Relaxed structures from a DFT study of these cases:
- the reaction Mo(CO)6 → Mo(CO)6* (between the inhibitors) at a full inhibitor layer of (dimethylamino)trimethylsilane (bound by SiMe3(NMe2) → SiC5H14N* + ½ H2; 2.0 per nm²) on bare Mo(110)
- Mo(CO)6 adsorbed on a full inhibitor layer of (dimethylamino)trimethylsilane (bound by SiMe3(NMe2) → SiC5H14N* + ½ H2; 2.0 per nm²), less one molecule per cell, on bare Mo(110)
- the reaction Mo(CO)6 → Mo(CO)5* + CO* at a full inhibitor layer of (dimethylamino)trimethylsilane (bound by SiMe3(NMe2) → SiC5H14N* + ½ H2; 2.0 per nm²), less one molecule per cell, on bare Mo(110)
- Mo(CO)6 adsorbed on a full inhibitor layer of (dimethylamino)trimethylsilane (bound by SiMe3(NMe2) → SiC5H14N* + ½ H2; 2.0 per nm²) on bare Mo(110)
- the reaction Mo(CO)6 → Mo(CO)5* + CO* at a full inhibitor layer of (dimethylamino)trimethylsilane (bound by SiMe3(NMe2) → SiC5H14N* + ½ H2; 2.0 per nm²) on bare Mo(110)

They can include metastable forms and reference structures, such as a clean host or a free molecule. Learned potentials proposed many of the starting structures, and made any amorphous part.

A slab (C21H42Mo89N3O6Si3), relaxed in r2SCAN+rVV10 with the first 44 atoms held:
164
Lattice="12.9631 0 0 -6.1003 11.8623 0 0 0 27.5" pbc="T T F"
Mo 6.482 0 6
Mo 9.15 0.539 6
Mo 11.819 1.078 6
Mo 1.525 1.618 6
Mo 4.194 2.157 6
Mo 6.863 2.696 6
Mo 9.532 3.235 6
Mo -0.762 3.774 6
Mo 1.906 4.314 6
Mo 4.575 4.853 6
Mo 7.244 5.392 6
Mo -3.05 5.931 6
Mo -0.381 6.47 6
Mo 2.288 7.01 6
Mo 4.957 7.549 6
Mo 7.625 8.088 6
Mo -2.669 8.627 6
Mo 0 9.166 6
Mo 2.669 9.706 6
Mo 5.338 10.245 6
Mo -4.957 10.784 6
Mo -2.288 11.323 6
Mo 0 0 8.223
Mo 2.669 0.539 8.223
Mo 5.338 1.078 8.223
Mo 8.007 1.618 8.223
Mo 10.676 2.157 8.223
Mo 0.381 2.696 8.223
Mo 3.05 3.235 8.223
Mo 5.719 3.774 8.223
Mo 8.388 4.314 8.223
Mo -1.906 4.853 8.223
Mo 0.763 5.392 8.223
Mo 3.431 5.931 8.223
Mo 6.1 6.47 8.223
Mo 8.769 7.01 8.223
Mo -1.525 7.549 8.223
Mo 1.144 8.088 8.223
Mo 3.813 8.627 8.223
Mo 6.482 9.166 8.223
Mo -3.813 9.706 8.223
Mo -1.144 10.245 8.223
Mo 1.525 10.784 8.223
Mo 4.194 11.323 8.223
Mo 4.221 2.153 10.417
Mo 1.924 4.287 10.44
Mo 4.588 4.839 10.439
Mo 2.302 6.978 10.446
Mo 4.978 7.542 10.436
Mo 7.617 8.116 10.42
Mo -2.702 8.664 10.396
Mo 2.669 9.678 10.448
Mo 9.125 0.521 10.487
Mo 11.815 1.098 10.451
Mo 1.53 1.619 10.465
Mo 6.891 2.709 10.497
Mo 9.548 3.262 10.503
Mo -0.731 3.787 10.5
Mo 7.263 5.392 10.476
Mo 9.917 5.914 10.482
Mo -0.381 6.456 10.451
Mo 0.017 9.16 10.47
Mo 5.314 10.241 10.461
Mo -5.003 10.783 10.459
Mo -2.308 11.336 10.457
Mo 0.373 11.841 10.461
Mo 3.058 3.262 12.547
Mo 6.094 6.485 12.528
Mo 12.943 0.008 12.561
Mo 2.667 0.534 12.57
Mo 5.324 1.091 12.624
Mo 8.061 1.608 12.565
Mo 10.718 2.196 12.605
Mo 5.733 3.788 12.583
Mo 3.454 5.984 12.565
Mo 8.782 6.975 12.566
Mo -1.589 7.61 12.58
Mo 3.728 8.678 12.586
Mo -3.873 9.687 12.632
Mo -1.161 10.236 12.617
Mo 4.219 11.376 12.568
Mo 0.42 2.647 12.67
Mo 0.791 5.389 12.692
Mo 1.145 8.007 12.662
Mo 6.443 9.143 12.709
Mo -1.933 4.828 12.795
Mo 8.451 4.325 12.913
Mo 1.462 10.727 12.902
C -0.302 6.817 14.002
C 0.381 11.847 14.108
C -2.269 9.599 14.276
C 3.429 10.091 14.349
C 1.614 3.582 14.387
O -0.492 5.525 14.382
H 2.737 3.417 14.534
C 9.367 5.819 14.509
H 1.55 4.674 14.628
H 8.994 6.882 14.613
H 3.973 11.055 14.609
H 5.949 2.907 14.684
O -3.435 9.735 14.746
O 5.79 0.705 14.848
H 3.239 0.962 14.791
H -2.526 5.919 14.752
H 2.43 10.222 14.836
H 8.09 1.369 14.886
H 4.737 6.529 15.021
Mo -0.399 8.775 15.058
N 6.135 9.176 15.074
H 5.968 11.29 15.129
N 7.942 3.492 15.154
H -5.341 10.645 15.231
H 6.145 4.593 15.283
H 3.035 6.881 15.31
C 6.498 3.568 15.387
H 6.776 7.184 15.373
H 11.932 1.831 15.518
C 8.452 2.167 15.547
H 9.539 2.16 15.514
Si 4.388 8.96 15.523
C 6.594 10.497 15.548
H 1.859 0.179 15.628
C 4.049 7.114 15.643
H 8 8.419 15.711
C 2.781 0.724 15.801
C 6.943 8.171 15.799
Si 8.825 4.83 15.974
Si 1.176 2.894 16.129
H -1.849 3.909 16.117
H 4.165 3.208 16.204
H 3.502 0.057 16.279
C -1.721 8.005 16.258
C 0.916 7.976 16.335
C -0.332 1.822 16.357
H 6.235 3.196 16.382
C -0.246 10.261 16.408
H 0.004 0.802 16.518
N 2.533 1.898 16.59
H 8.109 1.892 16.555
H 6.553 10.558 16.643
H 4.143 6.783 16.684
C 10.352 4.221 16.83
H 6.684 8.156 16.866
C 3.748 2.577 17.002
H 0.265 4.995 17.002
O -2.545 7.621 16.976
H 6.726 5.79 17.075
H 2.006 4.977 17.213
O 1.516 7.545 17.223
C 4.135 9.672 17.238
H 4.509 1.838 17.27
H -0.853 2.137 17.263
C 1.109 4.358 17.273
C 7.746 5.519 17.338
H 4.276 10.755 17.259
O -0.141 10.988 17.298
H -2.208 5.061 17.402
H 10.158 3.404 17.527
H 3.111 9.464 17.552
H 8.237 6.39 17.777
H 3.557 3.212 17.868
H 4.797 9.225 17.984
H 7.691 4.751 18.117
H 0.978 4.042 18.311

A slab (C16H28Mo89N2O6Si2), relaxed in r2SCAN+rVV10 with the first 44 atoms held:
143
Lattice="12.9631 0 0 -6.1003 11.8623 0 0 0 25" pbc="T T F"
Mo 6.482 0 6
Mo 9.15 0.539 6
Mo 11.819 1.078 6
Mo 1.525 1.618 6
Mo 4.194 2.157 6
Mo 6.863 2.696 6
Mo 9.532 3.235 6
Mo -0.762 3.774 6
Mo 1.906 4.314 6
Mo 4.575 4.853 6
Mo 7.244 5.392 6
Mo -3.05 5.931 6
Mo -0.381 6.47 6
Mo 2.288 7.01 6
Mo 4.957 7.549 6
Mo 7.625 8.088 6
Mo -2.669 8.627 6
Mo 0 9.166 6
Mo 2.669 9.706 6
Mo 5.338 10.245 6
Mo -4.957 10.784 6
Mo -2.288 11.323 6
Mo 0 0 8.223
Mo 2.669 0.539 8.223
Mo 5.338 1.078 8.223
Mo 8.007 1.618 8.223
Mo 10.676 2.157 8.223
Mo 0.381 2.696 8.223
Mo 3.05 3.235 8.223
Mo 5.719 3.774 8.223
Mo 8.388 4.314 8.223
Mo -1.906 4.853 8.223
Mo 0.763 5.392 8.223
Mo 3.431 5.931 8.223
Mo 6.1 6.47 8.223
Mo 8.769 7.01 8.223
Mo -1.525 7.549 8.223
Mo 1.144 8.088 8.223
Mo 3.813 8.627 8.223
Mo 6.482 9.166 8.223
Mo -3.813 9.706 8.223
Mo -1.144 10.245 8.223
Mo 1.525 10.784 8.223
Mo 4.194 11.323 8.223
Mo 6.444 0.041 10.416
Mo 9.556 3.227 10.446
Mo -0.751 3.757 10.4
Mo 4.591 4.851 10.441
Mo 7.281 5.375 10.423
Mo 4.969 7.513 10.428
Mo 7.61 8.09 10.447
Mo -0.007 9.189 10.443
Mo 2.633 9.729 10.426
Mo 9.147 0.537 10.464
Mo 11.809 1.052 10.462
Mo 1.518 1.61 10.47
Mo 4.159 2.144 10.491
Mo 6.877 2.716 10.465
Mo 1.931 4.323 10.478
Mo 9.915 5.905 10.458
Mo -0.371 6.488 10.479
Mo 2.295 7.017 10.528
Mo -2.67 8.616 10.459
Mo 5.339 10.244 10.467
Mo -4.948 10.785 10.504
Mo -2.299 11.325 10.46
Mo -1.115 10.226 12.533
Mo 5.329 1.1 12.572
Mo 7.993 1.675 12.558
Mo 10.693 2.156 12.563
Mo 0.36 2.63 12.584
Mo 3.088 3.292 12.613
Mo 5.701 3.827 12.57
Mo -1.96 4.848 12.605
Mo 0.684 5.304 12.602
Mo 6.139 6.421 12.564
Mo 8.841 6.95 12.556
Mo -1.451 7.565 12.617
Mo 3.864 8.709 12.556
Mo -3.817 9.683 12.578
Mo 1.472 10.829 12.569
Mo 6.768 11.746 12.618
Mo 6.544 9.121 12.709
Mo 4.16 11.373 12.732
Mo 8.372 4.25 12.753
Mo 3.45 5.953 12.844
Mo 1.142 8.117 12.831
Mo 2.715 0.52 12.851
C 4.819 7.434 13.981
C 2.573 9.614 13.992
C 1.614 6.355 14.213
C -2.562 6.313 14.312
O 6.107 7.642 14.337
C 1.853 2.376 14.358
O 2.668 10.907 14.359
H -3.503 6.946 14.51
H 0.875 2.911 14.574
H 2.59 3.183 14.668
O 0.829 5.468 14.723
H -1.771 6.968 14.77
N 8.45 4.233 15.138
Mo 2.977 7.775 15.113
H -0.928 11.491 15.067
H 9.189 2.232 15.242
H -2.519 9.736 15.155
H 6.727 11.538 15.221
N -3.028 11.785 15.168
H 4.667 1.323 15.282
H 7.423 2.398 15.32
H 11.412 2.947 15.274
H 6.359 4.512 15.336
H -4.27 10.07 15.255
H 7.293 6.003 15.444
C 4.448 0.287 15.568
C 8.375 2.84 15.642
Si 10.025 5.018 15.626
C -3.28 10.398 15.592
Si 1.875 1.127 15.74
C 7.286 4.951 15.722
C 0.245 0.29 16.048
C -1.642 3.739 16.021
H -0.676 4.25 16.074
C 4.192 8.973 16.221
H -0.518 1.042 16.265
C 3.488 6.221 16.307
C 1.393 8.299 16.267
H 4.587 0.185 16.652
H 8.41 2.813 16.74
H -3.229 10.294 16.685
H 7.282 4.86 16.814
O 0.481 8.609 16.894
O 4.886 9.632 16.853
H -5.784 11.495 16.92
H 11.107 3.29 16.996
O 3.795 5.334 16.971
H 9.048 6.785 17.122
H 3.363 2.49 17.218
C 9.754 5.959 17.225
C 2.442 1.916 17.333
H -2.246 6.38 17.532
H 1.669 2.615 17.666
H 9.408 5.314 18.036
H 2.586 1.182 18.13

A slab (C16H28Mo89N2O6Si2), relaxed in r2SCAN+rVV10 with the first 44 atoms held:
143
Lattice="12.9631 0 0 -6.1003 11.8623 0 0 0 25" pbc="T T F"
Mo 6.482 0 6
Mo 9.15 0.539 6
Mo 11.819 1.078 6
Mo 1.525 1.618 6
Mo 4.194 2.157 6
Mo 6.863 2.696 6
Mo 9.532 3.235 6
Mo -0.762 3.774 6
Mo 1.906 4.314 6
Mo 4.575 4.853 6
Mo 7.244 5.392 6
Mo -3.05 5.931 6
Mo -0.381 6.47 6
Mo 2.288 7.01 6
Mo 4.957 7.549 6
Mo 7.625 8.088 6
Mo -2.669 8.627 6
Mo 0 9.166 6
Mo 2.669 9.706 6
Mo 5.338 10.245 6
Mo -4.957 10.784 6
Mo -2.288 11.323 6
Mo 0 0 8.223
Mo 2.669 0.539 8.223
Mo 5.338 1.078 8.223
Mo 8.007 1.618 8.223
Mo 10.676 2.157 8.223
Mo 0.381 2.696 8.223
Mo 3.05 3.235 8.223
Mo 5.719 3.774 8.223
Mo 8.388 4.314 8.223
Mo -1.906 4.853 8.223
Mo 0.763 5.392 8.223
Mo 3.431 5.931 8.223
Mo 6.1 6.47 8.223
Mo 8.769 7.01 8.223
Mo -1.525 7.549 8.223
Mo 1.144 8.088 8.223
Mo 3.813 8.627 8.223
Mo 6.482 9.166 8.223
Mo -3.813 9.706 8.223
Mo -1.144 10.245 8.223
Mo 1.525 10.784 8.223
Mo 4.194 11.323 8.223
Mo 6.444 0.041 10.413
Mo 9.556 3.228 10.446
Mo -0.749 3.755 10.402
Mo 4.592 4.852 10.439
Mo 7.28 5.376 10.422
Mo 4.969 7.514 10.427
Mo 7.611 8.09 10.446
Mo -0.007 9.188 10.445
Mo 2.634 9.731 10.424
Mo 9.145 0.54 10.464
Mo 11.809 1.052 10.46
Mo 1.52 1.609 10.473
Mo 4.159 2.143 10.488
Mo 6.878 2.716 10.465
Mo 1.929 4.324 10.479
Mo 9.916 5.904 10.458
Mo -0.372 6.489 10.48
Mo 2.294 7.017 10.528
Mo -2.667 8.615 10.461
Mo 5.337 10.244 10.463
Mo -4.947 10.785 10.499
Mo -2.301 11.323 10.461
Mo 8.839 6.943 12.55
Mo -1.119 10.237 12.538
Mo 5.321 1.102 12.564
Mo 7.989 1.675 12.561
Mo 10.695 2.154 12.564
Mo 0.367 2.618 12.594
Mo 3.092 3.292 12.613
Mo 5.7 3.828 12.571
Mo -1.959 4.848 12.606
Mo 0.684 5.299 12.608
Mo 6.14 6.424 12.564
Mo -1.452 7.562 12.618
Mo 3.862 8.708 12.556
Mo -3.818 9.677 12.581
Mo 1.474 10.832 12.564
Mo 6.77 11.754 12.601
Mo 6.532 9.131 12.702
Mo 4.164 11.373 12.732
Mo 8.37 4.248 12.752
Mo 3.452 5.956 12.843
Mo 1.14 8.117 12.828
Mo 2.706 0.533 12.866
C 4.829 7.448 13.981
C 2.556 9.606 13.99
C 1.639 6.334 14.215
C -2.569 6.313 14.311
O 6.118 7.652 14.336
C 1.907 2.367 14.362
O 2.667 10.9 14.353
H -3.521 6.93 14.505
H 0.892 2.83 14.579
H 2.59 3.227 14.653
O 0.84 5.462 14.727
H -1.789 6.978 14.774
H -3.141 9.539 14.882
N 8.446 4.23 15.135
Mo 2.984 7.776 15.112
H -1.17 10.819 15.063
H 9.181 2.226 15.233
N -3.129 11.633 15.161
H 4.873 0.72 15.275
H 7.415 2.398 15.324
H 11.396 2.923 15.295
H 6.355 4.508 15.335
H -4.741 10.256 15.284
H 7.289 6 15.443
C -3.672 10.305 15.486
H 12.716 0.164 15.573
C 8.371 2.836 15.638
Si 10.023 5.014 15.622
C -1.707 11.64 15.558
C 7.283 4.947 15.72
Si 2.039 1.172 15.788
C -1.647 3.735 16.021
H -0.677 4.24 16.054
C 4.174 9.016 16.201
C 3.559 6.252 16.316
C 1.391 8.251 16.276
C 0.372 0.594 16.367
H -3.49 10.038 16.537
H -1.598 11.498 16.641
H 8.414 2.809 16.736
H -0.173 1.452 16.77
H 7.28 4.856 16.813
O 4.859 9.708 16.806
H 3.927 2.383 16.878
O 0.472 8.524 16.91
H 11.108 3.31 17.008
O 3.916 5.391 16.989
H 9.045 6.781 17.118
C 2.965 1.972 17.193
C 9.75 5.955 17.221
H -5.642 11.715 17.165
H -2.25 6.374 17.53
H 2.371 2.81 17.569
H 3.138 1.286 18.026
H 9.401 5.309 18.032

A slab (C16H28Mo89N2O6Si2), relaxed in r2SCAN+rVV10 with the first 44 atoms held:
143
Lattice="12.9631 0 0 -6.1003 11.8623 0 0 0 25" pbc="T T F"
Mo 6.482 0 6
Mo 9.15 0.539 6
Mo 11.819 1.078 6
Mo 1.525 1.618 6
Mo 4.194 2.157 6
Mo 6.863 2.696 6
Mo 9.532 3.235 6
Mo -0.762 3.774 6
Mo 1.906 4.314 6
Mo 4.575 4.853 6
Mo 7.244 5.392 6
Mo -3.05 5.931 6
Mo -0.381 6.47 6
Mo 2.288 7.01 6
Mo 4.957 7.549 6
Mo 7.625 8.088 6
Mo -2.669 8.627 6
Mo 0 9.166 6
Mo 2.669 9.706 6
Mo 5.338 10.245 6
Mo -4.957 10.784 6
Mo -2.288 11.323 6
Mo 0 0 8.223
Mo 2.669 0.539 8.223
Mo 5.338 1.078 8.223
Mo 8.007 1.618 8.223
Mo 10.676 2.157 8.223
Mo 0.381 2.696 8.223
Mo 3.05 3.235 8.223
Mo 5.719 3.774 8.223
Mo 8.388 4.314 8.223
Mo -1.906 4.853 8.223
Mo 0.763 5.392 8.223
Mo 3.431 5.931 8.223
Mo 6.1 6.47 8.223
Mo 8.769 7.01 8.223
Mo -1.525 7.549 8.223
Mo 1.144 8.088 8.223
Mo 3.813 8.627 8.223
Mo 6.482 9.166 8.223
Mo -3.813 9.706 8.223
Mo -1.144 10.245 8.223
Mo 1.525 10.784 8.223
Mo 4.194 11.323 8.223
Mo 6.475 0.034 10.447
Mo 9.107 0.571 10.412
Mo -0.754 3.746 10.424
Mo 4.966 7.539 10.448
Mo 7.631 8.078 10.394
Mo 0 9.183 10.428
Mo 5.341 10.233 10.437
Mo -2.292 11.316 10.434
Mo 11.805 1.07 10.488
Mo 1.512 1.603 10.479
Mo 4.18 2.133 10.463
Mo 6.853 2.742 10.459
Mo 9.525 3.239 10.478
Mo 1.907 4.309 10.479
Mo 4.576 4.85 10.454
Mo 7.254 5.404 10.465
Mo 9.908 5.912 10.463
Mo -0.365 6.48 10.487
Mo 2.306 7.025 10.489
Mo -2.665 8.607 10.459
Mo 2.681 9.719 10.493
Mo -4.954 10.786 10.492
Mo 5.299 1.076 12.549
Mo 10.716 2.217 12.592
Mo 3.025 3.268 12.575
Mo 5.707 3.796 12.573
Mo -1.917 4.853 12.592
Mo 0.726 5.33 12.57
Mo 6.13 6.484 12.574
Mo 8.823 6.976 12.594
Mo -1.498 7.581 12.62
Mo 6.514 9.099 12.6
Mo -3.738 9.682 12.553
Mo -1.125 10.202 12.556
Mo 1.422 10.728 12.594
Mo 2.646 0.482 12.729
Mo 7.986 1.658 12.654
Mo 0.397 2.626 12.688
Mo 3.487 5.979 12.69
Mo 3.927 8.631 12.675
Mo 4.092 11.487 12.668
Mo -6.068 11.848 12.69
Mo 8.344 4.282 12.786
Mo 1.208 8.046 12.787
C 5.096 10.173 13.918
C 8.545 0.106 14.107
C 1.998 6.84 14.143
C -2.668 6.491 14.323
O 6.38 10.321 14.336
C 1.597 3.238 14.517
H -2.066 5.542 14.539
H 2.675 3.601 14.577
O 7.983 1.123 14.688
O 2.618 6.039 14.845
H -2.007 7.265 14.791
H 4.91 0.214 14.945
Mo 2.998 9.998 14.863
H 1.097 4.095 14.997
N 2.823 0.586 15.09
H 6.619 7.021 15.14
H 4.469 1.936 15.161
N 8.501 4.409 15.189
H 6.395 4.673 15.347
H -2.862 10.38 15.274
H 12.454 0.588 15.421
H -4.59 10.806 15.423
C 4.223 0.912 15.456
H 9.303 2.467 15.478
H 10.518 3.757 15.463
H 6.972 3 15.566
Si 8.956 6.118 15.598
C 1.162 9.821 15.675
C -3.575 11.114 15.673
Si 1.667 1.846 15.752
C 9.511 3.487 15.788
C 7.183 4.049 15.777
C 7.442 7.183 15.843
H 7.707 8.241 15.763
C 3.766 8.451 15.929
C 0.024 1.109 16.215
O 0.136 9.763 16.203
C 3.613 11.163 16.361
H 4.397 0.797 16.532
H -0.615 1.94 16.534
O 4.241 7.658 16.61
H -3.461 11.132 16.766
H 9.467 3.531 16.882
H 7.191 4.188 16.867
H 7.052 7.01 16.852
H 0.115 0.429 17.066
O 10.02 0.024 17.201
H 3.325 3.062 17.197
H -2.186 5.658 17.272
C -3.152 6.165 17.267
C 2.407 2.492 17.35
H -2.973 7.214 17.523
H 1.681 3.167 17.813
H 2.612 1.697 18.072
H 9.193 5.741 18.062
